Relaxed structures from a DFT study of F2 adsorbed on bare Ir(111)

They can include metastable forms and reference structures, such as a clean host or a free molecule. Learned potentials proposed many of the starting structures, and made any amorphous part.

A slab (F2Ir64), relaxed in r2SCAN+rVV10 with the first 32 atoms held:
66
Lattice="10.8437 0 0 -5.4218 9.3909 0 0 0 24" pbc="T T F"
Ir 0 1.565 5
Ir 2.711 1.565 5
Ir 5.422 1.565 5
Ir 8.133 1.565 5
Ir -1.355 3.913 5
Ir 1.355 3.913 5
Ir 4.066 3.913 5
Ir 6.777 3.913 5
Ir -2.711 6.261 5
Ir 0 6.261 5
Ir 2.711 6.261 5
Ir 5.422 6.261 5
Ir -4.066 8.608 5
Ir -1.355 8.608 5
Ir 1.355 8.608 5
Ir 4.066 8.608 5
Ir 1.355 0.783 7.213
Ir 4.066 0.783 7.213
Ir 6.777 0.783 7.213
Ir 9.488 0.783 7.213
Ir 0 3.13 7.213
Ir 2.711 3.13 7.213
Ir 5.422 3.13 7.213
Ir 8.133 3.13 7.213
Ir -1.355 5.478 7.213
Ir 1.355 5.478 7.213
Ir 4.066 5.478 7.213
Ir 6.777 5.478 7.213
Ir -2.711 7.826 7.213
Ir 0 7.826 7.213
Ir 2.711 7.826 7.213
Ir 5.422 7.826 7.213
Ir 8.15 0.003 9.382
Ir 1.365 2.347 9.391
Ir 4.073 2.346 9.389
Ir 6.762 2.335 9.424
Ir -1.352 2.353 9.388
Ir -2.705 4.73 9.428
Ir -0.001 4.7 9.387
Ir 2.714 4.694 9.386
Ir 5.425 4.691 9.388
Ir -4.067 7.043 9.384
Ir 1.361 7.038 9.388
Ir 4.07 7.039 9.384
Ir -1.356 7.07 9.439
Ir -5.392 9.376 9.43
Ir -2.704 9.387 9.4
Ir 0.008 9.386 9.374
Ir 2.667 1.607 11.539
Ir 5.384 6.237 11.544
Ir 1.413 8.59 11.541
Ir -0.003 1.576 11.564
Ir 5.458 1.563 11.587
Ir 8.15 1.57 11.564
Ir -1.349 3.913 11.563
Ir 1.354 3.92 11.567
Ir 4.062 3.916 11.564
Ir 6.778 3.907 11.562
Ir 0.023 6.245 11.566
Ir -2.732 6.253 11.602
Ir 2.71 6.253 11.564
Ir -4.085 8.597 11.601
Ir -1.279 8.626 11.554
Ir 4.066 8.611 11.562
F 4.546 0.441 13.282
F -3.312 7.478 13.3

A slab (F2Ir64), relaxed in rev-vdW-DF2 with the first 32 atoms held:
66
Lattice="10.9141 0 0 -5.4571 9.4519 0 0 0 24.156" pbc="T T F"
Ir 0 1.575 5.033
Ir 2.729 1.575 5.033
Ir 5.457 1.575 5.033
Ir 8.186 1.575 5.033
Ir -1.364 3.938 5.033
Ir 1.364 3.938 5.033
Ir 4.092 3.938 5.033
Ir 6.821 3.938 5.033
Ir -2.729 6.302 5.033
Ir 0 6.302 5.033
Ir 2.729 6.302 5.033
Ir 5.457 6.302 5.033
Ir -4.092 8.664 5.033
Ir -1.364 8.664 5.033
Ir 1.364 8.664 5.033
Ir 4.092 8.664 5.033
Ir 1.364 0.788 7.26
Ir 4.092 0.788 7.26
Ir 6.821 0.788 7.26
Ir 9.55 0.788 7.26
Ir 0 3.15 7.26
Ir 2.729 3.15 7.26
Ir 5.457 3.15 7.26
Ir 8.186 3.15 7.26
Ir -1.364 5.514 7.26
Ir 1.364 5.514 7.26
Ir 4.092 5.514 7.26
Ir 6.821 5.514 7.26
Ir -2.729 7.877 7.26
Ir 0 7.877 7.26
Ir 2.729 7.877 7.26
Ir 5.457 7.877 7.26
Ir -1.358 2.363 9.444
Ir 1.369 2.368 9.444
Ir 4.094 2.363 9.445
Ir 6.825 2.362 9.447
Ir -2.724 4.723 9.449
Ir -4.089 7.089 9.444
Ir -5.455 9.446 9.441
Ir -2.724 9.447 9.443
Ir 0.005 9.445 9.448
Ir 2.731 9.445 9.445
Ir 0.004 4.744 9.482
Ir 2.73 4.745 9.484
Ir 5.457 4.724 9.451
Ir -1.343 7.08 9.481
Ir 1.366 7.07 9.518
Ir 4.076 7.079 9.479
Ir 0.002 1.57 11.636
Ir 2.727 1.571 11.636
Ir 5.459 1.576 11.637
Ir 8.191 1.575 11.637
Ir -1.377 3.913 11.631
Ir 1.369 3.892 11.63
Ir 4.115 3.91 11.633
Ir 6.826 3.933 11.638
Ir -2.755 6.297 11.63
Ir 5.489 6.297 11.629
Ir -4.093 8.665 11.634
Ir -1.374 8.693 11.63
Ir 1.365 8.712 11.632
Ir 4.103 8.689 11.628
Ir -0.022 6.295 11.698
Ir 2.76 6.296 11.697
F -0.085 6.304 13.64
F 2.8 6.301 13.641

A slab (F2Ir64), relaxed in vdW-DF2 with the first 32 atoms held:
66
Lattice="11.2731 0 0 -5.6365 9.7628 0 0 0 24.9504" pbc="T T F"
Ir 0 1.627 5.198
Ir 2.818 1.627 5.198
Ir 5.637 1.627 5.198
Ir 8.455 1.627 5.198
Ir -1.409 4.068 5.198
Ir 1.409 4.068 5.198
Ir 4.227 4.068 5.198
Ir 7.045 4.068 5.198
Ir -2.818 6.509 5.198
Ir 0 6.509 5.198
Ir 2.818 6.509 5.198
Ir 5.637 6.509 5.198
Ir -4.227 8.949 5.198
Ir -1.409 8.949 5.198
Ir 1.409 8.949 5.198
Ir 4.227 8.949 5.198
Ir 1.409 0.814 7.499
Ir 4.227 0.814 7.499
Ir 7.045 0.814 7.499
Ir 9.864 0.814 7.499
Ir 0 3.254 7.499
Ir 2.818 3.254 7.499
Ir 5.637 3.254 7.499
Ir 8.455 3.254 7.499
Ir -1.409 5.695 7.499
Ir 1.409 5.695 7.499
Ir 4.227 5.695 7.499
Ir 7.045 5.695 7.499
Ir -2.818 8.136 7.499
Ir 0 8.136 7.499
Ir 2.818 8.136 7.499
Ir 5.637 8.136 7.499
Ir -1.406 2.445 9.748
Ir 4.225 2.445 9.749
Ir 1.41 2.451 9.748
Ir -4.228 7.324 9.747
Ir -2.816 9.759 9.746
Ir 2.815 9.755 9.749
Ir 5.634 9.758 9.744
Ir 7.046 2.442 9.752
Ir -2.816 4.881 9.754
Ir 0.001 4.907 9.796
Ir 2.816 4.907 9.798
Ir 5.632 4.881 9.757
Ir -1.386 7.314 9.792
Ir 1.406 7.3 9.839
Ir 4.201 7.311 9.791
Ir 0.003 9.756 9.753
Ir 0 1.621 12.017
Ir 2.813 1.623 12.017
Ir 5.637 1.63 12.018
Ir 8.459 1.629 12.02
Ir -1.428 4.035 12.011
Ir 1.411 4.008 12.011
Ir 4.252 4.03 12.014
Ir 7.049 4.063 12.02
Ir -2.857 6.506 12.009
Ir 5.675 6.507 12.009
Ir -4.231 8.952 12.013
Ir -1.427 8.989 12.009
Ir 1.407 9.014 12.013
Ir 4.239 8.984 12.008
Ir -0.035 6.504 12.085
Ir 2.857 6.505 12.085
F -0.109 6.512 14.07
F 2.901 6.509 14.071

A slab (F2Ir64), relaxed in RPBE with the first 32 atoms held:
66
Lattice="10.9911 0 0 -5.4956 9.5186 0 0 0 24.3264" pbc="T T F"
Ir 0 1.586 5.068
Ir 2.748 1.586 5.068
Ir 5.496 1.586 5.068
Ir 8.244 1.586 5.068
Ir -1.373 3.966 5.068
Ir 1.373 3.966 5.068
Ir 4.121 3.966 5.068
Ir 6.869 3.966 5.068
Ir -2.748 6.346 5.068
Ir 0 6.346 5.068
Ir 2.748 6.346 5.068
Ir 5.496 6.346 5.068
Ir -4.121 8.725 5.068
Ir -1.373 8.725 5.068
Ir 1.373 8.725 5.068
Ir 4.121 8.725 5.068
Ir 1.373 0.794 7.311
Ir 4.121 0.794 7.311
Ir 6.869 0.794 7.311
Ir 9.617 0.794 7.311
Ir 0 3.173 7.311
Ir 2.748 3.173 7.311
Ir 5.496 3.173 7.311
Ir 8.244 3.173 7.311
Ir -1.373 5.553 7.311
Ir 1.373 5.553 7.311
Ir 4.121 5.553 7.311
Ir 6.869 5.553 7.311
Ir -2.748 7.932 7.311
Ir 0 7.932 7.311
Ir 2.748 7.932 7.311
Ir 5.496 7.932 7.311
Ir -1.368 2.38 9.507
Ir 1.379 2.385 9.508
Ir 4.123 2.381 9.508
Ir 6.873 2.378 9.51
Ir -2.742 4.756 9.512
Ir 0.004 4.779 9.549
Ir 5.495 4.757 9.514
Ir -4.118 7.138 9.508
Ir -1.351 7.129 9.547
Ir 4.104 7.128 9.544
Ir -2.743 9.514 9.506
Ir 0.006 9.511 9.512
Ir 2.75 9.511 9.509
Ir 5.498 9.513 9.504
Ir 2.749 4.779 9.55
Ir 1.375 7.117 9.589
Ir 0.002 1.581 11.715
Ir 2.746 1.582 11.714
Ir 5.498 1.587 11.715
Ir 8.249 1.587 11.716
Ir -1.388 3.939 11.708
Ir 1.378 3.917 11.707
Ir 4.145 3.935 11.71
Ir 6.874 3.96 11.716
Ir -2.777 6.341 11.706
Ir 5.53 6.342 11.706
Ir -4.122 8.727 11.711
Ir -1.385 8.757 11.707
Ir 1.374 8.777 11.709
Ir 4.133 8.753 11.705
Ir -0.026 6.339 11.787
Ir 2.784 6.34 11.787
F -0.11 6.349 13.748
F 2.845 6.347 13.748
